Relaxed crystal structures

RbSnSb (P63mc), relaxed in r2SCAN:
{"group": "P6_3mc", "cell": {"a": 4.455, "c": 13.678}, "sites": [["Rb", "2b", "1/3", "2/3", 0], ["Sb", "2b", "1/3", "2/3", 0.6924], ["Sn", "2a", 0, 0, 0.2948]]}

BaCaSn (Pnma), relaxed in r2SCANh:
{"group": "Pnma", "cell": {"a": 8.898, "b": 5.318, "c": 9.675}, "sites": [["Ba", "4c", 0.0207, 0.25, 0.6818], ["Ca", "4c", 0.1441, 0.25, 0.0728], ["Sn", "4c", 0.2768, 0.25, 0.3928]]}

AlSnTe (R-3m), relaxed in r2SCAN:
{"group": "R-3m", "cell": {"a": 4.314, "c": 37.481}, "sites": [["Al", "6c", 0, 0, 0.4189], ["Sn", "6c", 0, 0, 0.3485], ["Te", "6c", 0, 0, 0.1163]]}

NaSnAs (P63mc), relaxed in r2SCAN:
{"group": "P6_3mc", "cell": {"a": 4.04, "c": 11.598}, "sites": [["Na", "2b", "1/3", "2/3", 0], ["As", "2b", "1/3", "2/3", 0.6666], ["Sn", "2a", 0, 0, 0.2843]]}
